Relaxed surfaces of Hf5Si3 (P63/mcm)

Miller indices refer to the conventional cell with roughly a = 7.8 Å, c = 5.5 Å. A slab's termination, or an adsorbate's site, needn't be the most stable one. Unless it was free, the lattice is the bulk crystal's, which may come from another functional.

A (11-22) slab with N added as an adsorbate (40 Hf, 1 N and 24 Si atoms), relaxed in r2SCAN with the first 32 atoms held:
65
Lattice="9.5836 0 0 0 13.619 0 0 0 23.0056" pbc="T T F"
Si 6.474 0 6.41
Hf 1.66 1.717 6.593
Si 5.802 4.159 6.642
Si 5.802 9.46 6.642
Hf 1.66 11.902 6.593
Hf 7.765 2.322 6.762
Hf 3.072 4.523 6.78
Hf 3.072 9.096 6.78
Hf 7.765 11.297 6.762
Si 0.394 4.099 7.064
Hf 5.573 6.809 7.115
Si 0.394 9.52 7.064
Hf 0.643 6.809 7.22
Si 9.293 0 7.384
Hf 4.733 1.73 7.486
Hf 4.733 11.889 7.486
Si 3.148 6.809 8.375
Hf 7.902 5.082 8.555
Hf 7.902 8.536 8.555
Si 2.666 2.679 8.91
Si 2.666 10.94 8.91
Hf 2.321 0 9.145
Hf 9.462 2.227 9.074
Hf 4.673 4.588 9.141
Hf 4.673 9.031 9.141
Hf 9.462 11.392 9.074
Hf 7.048 0 9.18
Si 6.731 2.679 9.36
Si 6.731 10.94 9.36
Hf 1.511 5.073 9.696
Hf 1.511 8.546 9.696
Si 6.245 6.809 9.822
Si 9.562 0 10.65
Hf 4.65 1.725 10.832
Hf 4.65 11.894 10.832
Si 9.036 4.141 11.143
Si 9.036 9.478 11.143
Hf 8.705 6.809 11.316
Hf 1.49 2.192 11.386
Hf 6.29 4.593 11.422
Hf 3.846 6.809 11.354
Hf 6.29 9.026 11.422
Hf 1.49 11.427 11.386
Si 3.5 4.127 11.588
Si 3.5 9.492 11.588
Hf 7.841 1.743 11.955
Hf 7.841 11.876 11.955
Si 3.021 0 12.285
Hf 1.444 5.093 13.011
Hf 1.444 8.526 13.011
Si 6.459 6.809 13.105
N 7.825 0 13.208
Hf 5.699 0 13.327
Si 5.751 2.748 13.444
Si 5.751 10.871 13.444
Hf 0.332 0 13.489
Hf 7.983 4.501 13.725
Hf 7.983 9.117 13.725
Hf 3.095 2.329 13.754
Hf 3.095 11.29 13.754
Si 0.389 2.69 13.888
Hf 4.504 5.11 13.914
Hf 4.504 8.509 13.914
Si 0.389 10.929 13.888
Si 9.286 6.809 14.088

A (10-12) slab with H added as an adsorbate (1 H, 40 Hf and 24 Si atoms), relaxed in r2SCAN with the first 32 atoms held:
65
Lattice="7.8629 0 0 0 14.6798 0 0 0 24.6094" pbc="T T F"
Si 6.36 3.97 6.474
Si 5.435 11.31 6.474
Hf 0.135 6.062 6.752
Hf 3.796 13.402 6.752
Hf 0.857 2.971 6.978
Hf 3.075 10.311 6.978
Si 3.08 1.429 7.155
Si 0.851 8.769 7.155
Hf 5.876 1.558 7.436
Hf 5.918 8.898 7.436
Hf 3.853 4.045 7.493
Hf 0.079 11.385 7.493
Si 5.497 6.262 8.034
Hf 2.949 7.261 8.027
Si 6.297 13.602 8.034
Hf 0.982 14.601 8.027
Si 1.543 4.991 8.784
Si 2.388 12.331 8.784
Hf 6.906 4.127 9.27
Hf 7.816 7.228 9.325
Hf 4.888 11.467 9.27
Hf 3.978 14.568 9.325
Si 4.776 2.546 9.78
Hf 2.01 2.56 9.839
Hf 1.921 9.9 9.839
Si 7.018 9.886 9.78
Hf 3.962 5.18 10.158
Hf 7.833 12.519 10.158
Hf 6.873 0.977 10.426
Hf 4.922 8.317 10.426
Si 1.545 0.07 10.761
Si 2.386 7.41 10.761
Si 6.322 6.066 11.353
Si 5.476 13.406 11.352
Hf 0.998 5.161 11.667
Hf 2.941 12.493 11.677
Hf 0.024 8.298 11.947
Hf 3.897 0.954 11.951
Si 3.086 3.59 12.327
Hf 5.856 3.575 12.28
Si 0.844 10.927 12.327
Hf 5.941 10.914 12.27
Hf 0.953 2.011 12.842
Hf 3.898 6.243 12.781
Hf 2.97 9.34 12.831
Hf 0.051 13.584 12.784
Si 6.314 1.131 13.329
Si 5.474 8.485 13.32
Hf 6.892 6.193 14.094
Si 1.579 7.224 14.06
Hf 4.913 13.554 14.088
Si 2.365 14.547 14.072
Hf 3.988 2.098 14.609
Hf 7.774 9.421 14.615
Hf 1.974 4.579 14.664
Hf 1.95 11.908 14.665
Si 4.778 4.697 14.954
Si 7.015 12.038 14.954
Hf 6.985 3.121 15.144
Hf 4.782 10.503 15.131
Hf 7.737 0.056 15.362
H 0.059 4.909 15.37
Hf 4.086 7.404 15.355
Si 1.5 2.154 15.633
Si 2.424 9.484 15.619

A (10-12) slab with H added as an adsorbate (1 H, 40 Hf and 24 Si atoms), relaxed in r2SCAN with the first 32 atoms held:
65
Lattice="7.8629 0 0 0 14.6798 0 0 0 24.6094" pbc="T T F"
Si 6.36 3.97 6.474
Si 5.435 11.31 6.474
Hf 0.135 6.062 6.752
Hf 3.796 13.402 6.752
Hf 0.857 2.971 6.978
Hf 3.075 10.311 6.978
Si 3.08 1.429 7.155
Si 0.851 8.769 7.155
Hf 5.876 1.558 7.436
Hf 5.918 8.898 7.436
Hf 3.853 4.045 7.493
Hf 0.079 11.385 7.493
Si 5.497 6.262 8.034
Hf 2.949 7.261 8.027
Si 6.297 13.602 8.034
Hf 0.982 14.601 8.027
Si 1.543 4.991 8.784
Si 2.388 12.331 8.784
Hf 6.906 4.127 9.27
Hf 7.816 7.228 9.325
Hf 4.888 11.467 9.27
Hf 3.978 14.568 9.325
Si 4.776 2.546 9.78
Hf 2.01 2.56 9.839
Hf 1.921 9.9 9.839
Si 7.018 9.886 9.78
Hf 3.962 5.18 10.158
Hf 7.833 12.519 10.158
Hf 6.873 0.977 10.426
Hf 4.922 8.317 10.426
Si 1.545 0.07 10.761
Si 2.386 7.41 10.761
Si 5.474 13.409 11.349
Si 6.31 6.085 11.353
Hf 0.978 5.14 11.655
Hf 2.943 12.5 11.714
Hf 3.894 0.96 11.955
Hf 0.081 8.292 11.976
Si 3.075 3.6 12.336
Hf 5.839 3.583 12.268
Si 0.837 10.93 12.344
Hf 5.95 10.922 12.263
Hf 0.952 2.015 12.848
Hf 3.834 6.264 12.813
Hf 2.996 9.362 12.812
Hf 0.041 13.599 12.779
Si 5.499 8.453 13.229
Si 6.31 1.154 13.337
Hf 6.93 6.189 14.043
Hf 4.907 13.57 14.085
Si 2.36 14.535 14.065
Si 1.613 7.309 14.265
Hf 3.977 2.125 14.606
Hf 1.972 4.593 14.683
Hf 1.893 11.903 14.7
Hf 7.624 9.349 14.754
Si 6.994 12.035 14.925
Si 4.798 4.749 14.963
Hf 6.977 3.163 15.149
Hf 4.72 10.532 15.084
Hf 7.746 0.068 15.355
Hf 4.323 7.527 15.388
Si 2.366 9.429 15.578
Si 1.479 2.193 15.657
H 5.728 9.047 16.072

A (10-12) slab (40 Hf and 24 Si atoms), relaxed in r2SCAN with the first 32 atoms held:
64
Lattice="7.8629 0 0 0 14.6798 0 0 0 24.6094" pbc="T T F"
Si 6.36 3.97 6.474
Si 5.435 11.31 6.474
Hf 0.135 6.062 6.752
Hf 3.796 13.402 6.752
Hf 0.857 2.971 6.978
Hf 3.075 10.311 6.978
Si 3.08 1.429 7.155
Si 0.851 8.769 7.155
Hf 5.876 1.558 7.436
Hf 5.918 8.898 7.436
Hf 3.853 4.045 7.493
Hf 0.079 11.385 7.493
Si 5.497 6.262 8.034
Hf 2.949 7.261 8.027
Si 6.297 13.602 8.034
Hf 0.982 14.601 8.027
Si 1.543 4.991 8.784
Si 2.388 12.331 8.784
Hf 6.906 4.127 9.27
Hf 7.816 7.228 9.325
Hf 4.888 11.467 9.27
Hf 3.978 14.568 9.325
Si 4.776 2.546 9.78
Hf 2.01 2.56 9.839
Hf 1.921 9.9 9.839
Si 7.018 9.886 9.78
Hf 3.962 5.18 10.158
Hf 7.833 12.519 10.158
Hf 6.873 0.977 10.426
Hf 4.922 8.317 10.426
Si 1.545 0.07 10.761
Si 2.386 7.41 10.761
Si 6.317 6.065 11.349
Si 5.477 13.405 11.351
Hf 0.99 5.158 11.683
Hf 2.942 12.495 11.681
Hf 3.898 0.954 11.953
Hf 0.029 8.297 11.95
Si 3.085 3.588 12.328
Hf 5.852 3.573 12.269
Si 0.846 10.93 12.329
Hf 5.941 10.914 12.27
Hf 0.954 2.01 12.836
Hf 3.883 6.244 12.785
Hf 2.972 9.343 12.844
Hf 0.051 13.587 12.786
Si 6.319 1.142 13.323
Si 5.475 8.483 13.328
Hf 6.877 6.214 14.084
Si 1.558 7.203 14.065
Hf 4.913 13.556 14.085
Si 2.363 14.563 14.082
Hf 4.014 2.095 14.615
Hf 7.793 9.432 14.612
Hf 1.982 4.571 14.671
Hf 1.95 11.923 14.671
Si 4.78 4.711 14.965
Si 7.016 12.043 14.954
Hf 7.003 3.161 15.13
Hf 4.79 10.509 15.13
Hf 7.72 0.069 15.359
Hf 4.051 7.416 15.353
Si 1.501 2.158 15.633
Si 2.43 9.518 15.648

A (10-12) slab with N added as an adsorbate (40 Hf, 1 N and 24 Si atoms), relaxed in r2SCAN with the first 32 atoms held:
65
Lattice="7.8629 0 0 0 14.6798 0 0 0 24.6094" pbc="T T F"
Si 6.36 3.97 6.474
Si 5.435 11.31 6.474
Hf 0.135 6.062 6.752
Hf 3.796 13.402 6.752
Hf 0.857 2.971 6.978
Hf 3.075 10.311 6.978
Si 3.08 1.429 7.155
Si 0.851 8.769 7.155
Hf 5.876 1.558 7.436
Hf 5.918 8.898 7.436
Hf 3.853 4.045 7.493
Hf 0.079 11.385 7.493
Si 5.497 6.262 8.034
Hf 2.949 7.261 8.027
Si 6.297 13.602 8.034
Hf 0.982 14.601 8.027
Si 1.543 4.991 8.784
Si 2.388 12.331 8.784
Hf 6.906 4.127 9.27
Hf 7.816 7.228 9.325
Hf 4.888 11.467 9.27
Hf 3.978 14.568 9.325
Si 4.776 2.546 9.78
Hf 2.01 2.56 9.839
Hf 1.921 9.9 9.839
Si 7.018 9.886 9.78
Hf 3.962 5.18 10.158
Hf 7.833 12.519 10.158
Hf 6.873 0.977 10.426
Hf 4.922 8.317 10.426
Si 1.545 0.07 10.761
Si 2.386 7.41 10.761
Si 6.32 6.054 11.345
Si 5.479 13.433 11.398
Hf 0.996 5.176 11.68
Hf 2.948 12.497 11.688
Hf 3.888 0.968 11.951
Hf 0.024 8.297 11.95
Si 3.069 3.586 12.331
Hf 5.848 3.564 12.282
Si 0.85 10.925 12.318
Hf 5.939 10.923 12.279
Hf 3.894 6.243 12.782
Hf 2.968 9.336 12.847
Hf 0.062 13.576 12.803
Hf 0.928 2.009 12.86
Si 6.314 1.112 13.232
Si 5.475 8.486 13.334
Si 2.375 14.515 14.033
Hf 6.865 6.212 14.069
Si 1.554 7.181 14.058
Hf 4.957 13.693 14.243
Hf 7.796 9.444 14.607
Hf 3.991 2.015 14.677
Hf 1.996 4.562 14.679
Hf 1.976 11.888 14.656
Si 4.788 4.664 14.932
Si 7.009 12.051 14.989
Hf 4.796 10.493 15.133
Hf 6.873 2.984 15.188
N 5.802 1.002 15.325
Hf 7.681 0.064 15.399
Hf 4.049 7.393 15.353
Si 1.435 2.208 15.703
Si 2.44 9.496 15.651

A (10-12) slab with N added as an adsorbate (40 Hf, 1 N and 24 Si atoms), relaxed in r2SCAN with the first 32 atoms held:
65
Lattice="7.8629 0 0 0 14.6798 0 0 0 24.6094" pbc="T T F"
Si 6.36 3.97 6.474
Si 5.435 11.31 6.474
Hf 0.135 6.062 6.752
Hf 3.796 13.402 6.752
Hf 0.857 2.971 6.978
Hf 3.075 10.311 6.978
Si 3.08 1.429 7.155
Si 0.851 8.769 7.155
Hf 5.876 1.558 7.436
Hf 5.918 8.898 7.436
Hf 3.853 4.045 7.493
Hf 0.079 11.385 7.493
Si 5.497 6.262 8.034
Hf 2.949 7.261 8.027
Si 6.297 13.602 8.034
Hf 0.982 14.601 8.027
Si 1.543 4.991 8.784
Si 2.388 12.331 8.784
Hf 6.906 4.127 9.27
Hf 7.816 7.228 9.325
Hf 4.888 11.467 9.27
Hf 3.978 14.568 9.325
Si 4.776 2.546 9.78
Hf 2.01 2.56 9.839
Hf 1.921 9.9 9.839
Si 7.018 9.886 9.78
Hf 3.962 5.18 10.158
Hf 7.833 12.519 10.158
Hf 6.873 0.977 10.426
Hf 4.922 8.317 10.426
Si 1.545 0.07 10.761
Si 2.386 7.41 10.761
Si 6.325 6.072 11.392
Si 5.476 13.407 11.356
Hf 0.999 5.144 11.648
Hf 2.939 12.496 11.659
Hf 0.049 8.302 11.944
Hf 3.889 0.95 11.963
Si 3.088 3.599 12.349
Hf 5.856 3.565 12.285
Si 0.849 10.934 12.327
Hf 5.955 10.91 12.266
Hf 0.942 2.009 12.819
Hf 3.879 6.269 12.768
Hf 3.02 9.394 12.788
Hf 0.054 13.581 12.784
Si 6.313 1.123 13.341
Si 5.496 8.47 13.319
Si 1.666 7.372 14.077
Hf 4.89 13.535 14.089
Si 2.333 14.588 14.139
Hf 6.948 6.183 14.244
Hf 4.031 2.064 14.631
Hf 7.771 9.428 14.608
Hf 1.919 4.589 14.734
Hf 1.946 11.908 14.669
Si 4.718 4.674 14.903
Si 7.006 12.022 14.939
Hf 4.777 10.499 15.134
Hf 7.04 3.185 15.214
Hf 4.131 7.383 15.358
Hf 7.664 14.667 15.372
N 0.095 4.937 15.511
Si 1.546 1.967 15.558
Si 2.422 9.442 15.569

A (0001) slab with CO added as an adsorbate (1 C, 20 Hf, 1 O and 12 Si atoms), relaxed in r2SCAN with the first 16 atoms held:
34
Lattice="7.8629 0 0 -3.9315 6.8095 0 0 0 24.5884" pbc="T T F"
Si 3.021 0 6.238
Si -1.51 2.616 6.238
Si 2.421 4.193 6.238
Hf 5.873 0 6.416
Hf 0.995 1.723 6.416
Hf -2.936 5.086 6.416
Hf 3.931 2.27 7.423
Hf 0 4.54 7.423
Hf 1.988 0 8.99
Si 4.793 0 8.99
Hf -0.994 1.722 8.99
Si 1.535 2.659 8.99
Si -2.396 4.151 8.99
Hf 2.937 5.087 8.99
Hf 3.931 2.27 10.359
Hf 0 4.54 10.359
Hf 0.96 1.662 11.608
Si -1.53 2.648 11.699
Hf 4.903 5.08 11.688
Si -0.873 6.809 11.7
Hf 1.947 6.786 11.688
Si 2.365 4.096 11.827
Hf 4.047 2.204 13.168
Hf -0.115 4.605 13.168
Si 1.601 2.773 13.978
Hf 1.899 0.078 14.36
Hf -0.881 1.682 14.359
Hf 2.924 5.063 14.403
Si 5.482 4.08 14.842
Si 0.793 6.787 14.839
C 1.021 1.767 15.678
Hf 3.25 2.388 15.957
Hf 0.444 4.009 15.956
O 1.409 2.44 16.981

A (0001) slab with CO added as an adsorbate (1 C, 20 Hf, 1 O and 12 Si atoms), relaxed in r2SCAN with the first 16 atoms held:
34
Lattice="7.8629 0 0 -3.9315 6.8095 0 0 0 24.5884" pbc="T T F"
Si 3.021 0 6.238
Si -1.51 2.616 6.238
Si 2.421 4.193 6.238
Hf 5.873 0 6.416
Hf 0.995 1.723 6.416
Hf -2.936 5.086 6.416
Hf 3.931 2.27 7.423
Hf 0 4.54 7.423
Hf 1.988 0 8.99
Si 4.793 0 8.99
Hf -0.994 1.722 8.99
Si 1.535 2.659 8.99
Si -2.396 4.151 8.99
Hf 2.937 5.087 8.99
Hf 3.931 2.27 10.359
Hf 0 4.54 10.359
Hf -2.954 5.146 11.587
Hf 5.87 0.021 11.67
Hf 0.976 1.692 11.667
Si 2.408 4.164 11.67
Si -1.542 2.703 11.753
Si -0.843 6.798 11.751
Hf 3.819 2.252 13.171
Hf 0.143 4.54 13.226
Si -2.297 4.028 13.963
Hf -0.892 1.636 14.299
Hf 3.116 5.174 14.298
Hf -2.003 6.688 14.492
Si 4.835 0.032 14.571
Si 1.615 2.701 14.86
C 4.945 4.804 15.74
Hf 4.428 2.615 15.877
Hf -0.657 4.157 15.991
O -1.94 5.741 16.38

A (0001) slab (20 Hf and 12 Si atoms), relaxed in r2SCAN with the first 16 atoms held:
32
Lattice="7.8629 0 0 -3.9315 6.8095 0 0 0 24.5884" pbc="T T F"
Si 3.021 0 6.238
Si -1.51 2.616 6.238
Si 2.421 4.193 6.238
Hf 5.873 0 6.416
Hf 0.995 1.723 6.416
Hf -2.936 5.086 6.416
Hf 3.931 2.27 7.423
Hf 0 4.54 7.423
Hf 1.988 0 8.99
Si 4.793 0 8.99
Hf -0.994 1.722 8.99
Si 1.535 2.659 8.99
Si -2.396 4.151 8.99
Hf 2.937 5.087 8.99
Hf 3.931 2.27 10.359
Hf 0 4.54 10.359
Si 3.072 0 11.706
Hf 0.992 1.718 11.69
Si -1.536 2.66 11.706
Si 2.394 4.147 11.72
Hf 4.922 5.092 11.694
Hf 1.949 6.808 11.694
Hf 3.939 2.264 13.132
Hf -0.008 4.543 13.132
Hf 1.96 0 14.293
Hf -0.979 1.698 14.293
Hf 2.945 5.101 14.317
Si 1.55 2.685 14.551
Si 5.487 4.114 14.607
Si 0.82 6.809 14.606
Hf 3.909 2.287 15.828
Hf 0.026 4.529 15.828

A (10-12) slab with CO added as an adsorbate (1 C, 40 Hf, 1 O and 24 Si atoms), relaxed in r2SCAN with the first 32 atoms held:
66
Lattice="7.8629 0 0 0 14.6798 0 0 0 24.6094" pbc="T T F"
Si 6.36 3.97 6.474
Si 5.435 11.31 6.474
Hf 0.135 6.062 6.752
Hf 3.796 13.402 6.752
Hf 0.857 2.971 6.978
Hf 3.075 10.311 6.978
Si 3.08 1.429 7.155
Si 0.851 8.769 7.155
Hf 5.876 1.558 7.436
Hf 5.918 8.898 7.436
Hf 3.853 4.045 7.493
Hf 0.079 11.385 7.493
Si 5.497 6.262 8.034
Hf 2.949 7.261 8.027
Si 6.297 13.602 8.034
Hf 0.982 14.601 8.027
Si 1.543 4.991 8.784
Si 2.388 12.331 8.784
Hf 6.906 4.127 9.27
Hf 7.816 7.228 9.325
Hf 4.888 11.467 9.27
Hf 3.978 14.568 9.325
Si 4.776 2.546 9.78
Hf 2.01 2.56 9.839
Hf 1.921 9.9 9.839
Si 7.018 9.886 9.78
Hf 3.962 5.18 10.158
Hf 7.833 12.519 10.158
Hf 6.873 0.977 10.426
Hf 4.922 8.317 10.426
Si 1.545 0.07 10.761
Si 2.386 7.41 10.761
Si 6.323 6.048 11.343
Si 5.473 13.414 11.386
Hf 0.997 5.165 11.67
Hf 2.937 12.496 11.672
Hf 3.92 0.974 11.934
Hf 0.026 8.294 11.948
Si 3.085 3.596 12.337
Hf 5.843 3.566 12.33
Si 0.844 10.92 12.322
Hf 5.938 10.913 12.282
Hf 3.891 6.266 12.76
Hf 2.974 9.341 12.84
Hf 0.036 13.576 12.787
Hf 0.965 2.012 12.874
Si 6.334 1.135 13.346
Si 5.483 8.476 13.331
Si 2.412 14.45 13.917
Hf 6.877 6.188 14.075
Si 1.571 7.196 14.058
Hf 4.981 13.632 14.246
Hf 7.799 9.4 14.621
Hf 2.002 11.867 14.649
Hf 3.925 1.962 14.737
Hf 1.982 4.577 14.673
Si 4.748 4.695 14.838
Si 7.055 11.993 14.939
Hf 4.813 10.465 15.151
Hf 6.848 2.977 15.288
Hf 0.036 0.014 15.4
Hf 4.072 7.369 15.353
C 5.814 0.767 15.456
Si 2.446 9.461 15.64
Si 1.428 2.27 15.777
O 5.365 1.836 16.301

A (10-12) slab with CO added as an adsorbate (1 C, 40 Hf, 1 O and 24 Si atoms), relaxed in r2SCAN with the first 32 atoms held:
66
Lattice="7.8629 0 0 0 14.6798 0 0 0 24.6094" pbc="T T F"
Si 6.36 3.97 6.474
Si 5.435 11.31 6.474
Hf 0.135 6.062 6.752
Hf 3.796 13.402 6.752
Hf 0.857 2.971 6.978
Hf 3.075 10.311 6.978
Si 3.08 1.429 7.155
Si 0.851 8.769 7.155
Hf 5.876 1.558 7.436
Hf 5.918 8.898 7.436
Hf 3.853 4.045 7.493
Hf 0.079 11.385 7.493
Si 5.497 6.262 8.034
Hf 2.949 7.261 8.027
Si 6.297 13.602 8.034
Hf 0.982 14.601 8.027
Si 1.543 4.991 8.784
Si 2.388 12.331 8.784
Hf 6.906 4.127 9.27
Hf 7.816 7.228 9.325
Hf 4.888 11.467 9.27
Hf 3.978 14.568 9.325
Si 4.776 2.546 9.78
Hf 2.01 2.56 9.839
Hf 1.921 9.9 9.839
Si 7.018 9.886 9.78
Hf 3.962 5.18 10.158
Hf 7.833 12.519 10.158
Hf 6.873 0.977 10.426
Hf 4.922 8.317 10.426
Si 1.545 0.07 10.761
Si 2.386 7.41 10.761
Si 6.325 6.044 11.332
Si 5.478 13.427 11.407
Hf 1.003 5.18 11.665
Hf 2.944 12.489 11.69
Hf 3.896 0.975 11.935
Hf 0.013 8.304 11.939
Si 3.07 3.594 12.323
Hf 5.838 3.564 12.305
Si 0.832 10.927 12.342
Hf 5.932 10.904 12.259
Hf 3.911 6.249 12.764
Hf 0.056 13.601 12.805
Hf 0.934 2.043 12.865
Hf 2.96 9.332 12.851
Si 6.307 1.123 13.321
Si 5.479 8.477 13.334
Si 1.559 7.151 13.969
Si 2.407 14.494 13.98
Hf 6.873 6.18 14.053
Hf 4.979 13.649 14.345
Hf 7.823 9.326 14.646
Hf 3.903 2.069 14.655
Hf 2.007 4.604 14.671
Hf 2.005 11.901 14.657
Si 7.076 11.895 14.795
Si 4.776 4.695 14.926
Hf 4.815 10.47 15.135
Hf 6.868 3.023 15.261
Hf 4.019 7.396 15.337
Hf 7.823 0.104 15.422
C 5.736 1.095 15.523
Si 2.454 9.523 15.676
Si 1.441 2.308 15.764
O 5.873 14.498 16.132

A (21-31) slab (50 Hf and 30 Si atoms), relaxed in r2SCAN:
80
Lattice="9.5836 0 0 3.0394 13.1404 0 0 0 25.9934" pbc="T T F"
Hf 6.323 2.786 7.66
Si 7.827 11.943 7.656
Hf 9.588 2.36 7.921
Hf 4.77 7.71 7.938
Si 7.489 7.834 8.167
Si 10.571 4.88 8.265
Hf 7.234 0.006 8.395
Hf 2.42 0.056 8.38
Si 5.02 5.103 8.392
Si 2.143 8.272 8.499
Hf 9.497 9.953 8.479
Hf 3.011 3.185 8.638
Hf 7.777 5.045 8.614
Hf 6.195 10.079 8.954
Hf 3.111 10.864 8.953
Si 4.817 1.204 9.16
Hf 9.494 6.942 9.753
Si 7.855 2.501 9.877
Hf 3.025 6.13 9.979
Hf 7.826 11.891 10.374
Si 4.137 8.788 10.47
Si 10.619 11.58 10.527
Hf 6.209 7.096 10.627
Hf 9.604 0.593 10.662
Hf 5.511 3.802 10.688
Hf 10.24 3.865 10.738
Si 5.079 11.952 10.704
Si 8.238 9.209 10.807
Hf 11.009 8.867 11.1
Hf 3.178 1.47 11.311
Hf 6.363 0.764 11.429
Si 7.96 5.227 11.442
Si 10.953 6.297 12.112
Hf 3.071 10.764 12.213
Hf 6.229 9.976 12.409
Hf 7.9 2.679 12.642
Si 1.089 2.268 12.836
Si 7.384 12.701 12.943
Si 5.146 2.678 13.05
Hf 3.095 4.41 12.955
Hf 3.884 7.701 12.978
Hf 8.646 7.678 13.016
Hf 9.434 10.969 13.038
Si 11.441 13.111 13.157
Hf 4.629 12.7 13.351
Hf 6.301 5.403 13.584
Hf 9.459 4.615 13.78
Si 11.161 9.081 13.881
Hf 3.127 1.474 14.564
Si 4.57 10.151 14.551
Hf 6.312 0.768 14.682
Hf 1.521 6.512 14.893
Si 4.292 6.17 15.186
Hf 9.471 1.645 15.331
Si 7.451 3.426 15.289
Hf 11.874 11.514 15.255
Hf 7.019 11.577 15.305
Hf 6.321 8.282 15.367
Si 1.911 3.798 15.467
Si 8.393 6.59 15.524
Hf 4.704 3.487 15.62
Hf 9.505 9.248 16.014
Si 4.674 12.878 16.116
Hf 3.036 8.436 16.24
Si 4.674 1.034 16.833
Hf 9.419 4.515 17.04
Hf 6.335 5.3 17.039
Hf 4.753 10.334 17.379
Hf 9.519 12.193 17.355
Hf 3.033 5.426 17.514
Si 10.386 7.107 17.495
Hf 2.257 2.232 17.599
Hf 7.07 2.183 17.614
Si 7.51 10.275 17.602
Si 11.542 10.499 17.728
Si 5.04 7.545 17.826
Hf 7.76 7.669 18.055
Hf 12.526 13.019 18.073
Si 4.703 3.435 18.337
Hf 6.207 12.593 18.333

A (10-10) slab (20 Hf and 12 Si atoms), relaxed in r2SCAN:
32
Lattice="5.4791 0 0 0 7.8629 0 0 0 27.1268" pbc="T T F"
Si 1.37 2.374 7.509
Si 4.109 5.489 7.509
Hf 0 0 7.898
Hf 2.74 0 7.898
Hf 4.109 2.946 8.382
Hf 1.37 4.917 8.382
Si 4.109 0.892 10.137
Si 1.37 6.971 10.137
Hf 1.37 1.954 10.184
Hf 4.109 5.909 10.184
Hf 4.109 2.945 11.881
Hf 1.37 4.918 11.881
Hf 0 0 12.409
Hf 2.74 0 12.409
Si 1.37 2.401 12.826
Si 4.109 5.462 12.826
Si 4.109 1.531 14.3
Si 1.37 6.332 14.3
Hf 0 3.931 14.718
Hf 2.74 3.931 14.718
Hf 1.37 0.986 15.246
Hf 4.109 6.877 15.246
Hf 4.109 1.978 16.943
Hf 1.37 5.885 16.943
Si 1.37 3.039 16.99
Si 4.109 4.824 16.99
Hf 1.37 0.986 18.744
Hf 4.109 6.877 18.744
Hf 0 3.931 19.229
Hf 2.74 3.931 19.229
Si 4.109 1.558 19.618
Si 1.37 6.305 19.618

A (31-40) slab (60 Hf and 36 Si atoms), relaxed in r2SCAN with the first 42 atoms held:
96
Lattice="5.4791 0 0 0 28.3501 0 0 0 28.5704" pbc="T T F"
Si 4.109 11.942 11.781
Hf 4.109 9.262 12.083
Hf 1.37 23.45 12.127
Si 1.37 20.77 12.428
Hf 4.109 4.111 12.583
Hf 1.37 11.192 12.561
Hf 0 14.175 12.734
Hf 2.74 14.175 12.734
Si 1.37 5.161 12.842
Si 1.37 16.595 12.933
Si 4.109 23.75 13.166
Si 4.109 6.833 13.256
Hf 0 26.169 13.364
Hf 2.74 26.169 13.364
Hf 4.109 0.802 13.538
Hf 1.37 7.883 13.516
Si 4.109 19.575 13.67
Hf 1.37 2.732 14.015
Hf 4.109 16.895 13.972
Si 1.37 0.052 14.317
Hf 1.37 18.825 14.449
Hf 4.109 11.744 14.471
Hf 0 21.808 14.623
Hf 2.74 21.808 14.623
Si 1.37 12.794 14.731
Si 1.37 24.227 14.821
Si 4.109 3.032 15.054
Si 4.109 14.466 15.145
Hf 0 5.452 15.253
Hf 2.74 5.452 15.253
Hf 4.109 8.435 15.426
Hf 1.37 15.516 15.405
Si 4.109 27.208 15.559
Hf 1.37 10.365 15.904
Hf 4.109 24.527 15.86
Si 1.37 7.685 16.206
Hf 1.37 26.458 16.338
Hf 4.109 19.376 16.36
Hf 0 1.09 16.512
Hf 2.74 1.09 16.512
Si 1.37 20.426 16.62
Si 1.37 3.51 16.71
Si 4.109 0.865 7.605
Hf 2.778 3.224 7.774
Hf 5.441 3.224 7.774
Hf 4.109 6.079 8.007
Si 1.37 5.521 8.471
Hf 1.37 8.209 8.547
Hf 2.778 27.319 8.989
Hf 5.44 27.319 8.989
Si 4.109 8.523 9.14
Si 1.37 1.326 9.189
Hf 2.741 10.883 9.637
Hf 5.478 10.883 9.637
Si 4.109 4.273 9.949
Hf 4.109 13.751 9.87
Hf 4.109 1.637 10.303
Si 1.37 13.196 10.339
Hf 1.37 15.869 10.397
Hf 1.37 3.561 10.661
Hf 4.109 24.833 10.735
Hf 0.001 6.562 10.807
Hf 2.739 6.562 10.807
Si 1.37 25.831 10.87
Si 4.109 16.147 11.044
Si 1.37 8.971 11.109
Si 4.109 27.541 11.385
Hf 0.001 18.509 11.499
Hf 2.739 18.509 11.499
Hf 1.37 0.252 11.626
Hf 4.109 21.527 11.704
Si 4.109 10.653 16.928
Si 4.109 22.103 17.027
Hf 0.003 13.076 17.143
Hf 2.737 13.076 17.143
Hf 1.37 23.146 17.189
Si 4.109 6.472 17.432
Hf 4.109 16.013 17.409
Hf 1.37 17.898 17.426
Hf 4.109 3.794 17.804
Si 1.37 15.326 18.08
Hf 4.109 27.096 18.171
Hf 1.37 5.707 18.263
Hf 2.743 8.706 18.393
Hf 5.476 8.706 18.393
Si 1.37 28.058 18.496
Si 1.37 11.117 18.58
Si 4.109 1.365 18.92
Hf 1.37 2.39 19.076
Si 4.109 14.044 19.38
Hf 4.109 11.389 19.595
Hf 4.109 6.364 20.049
Hf 1.37 13.344 19.961
Si 1.37 7.29 20.383
Si 4.109 9.013 20.808
Hf 1.37 9.923 20.925
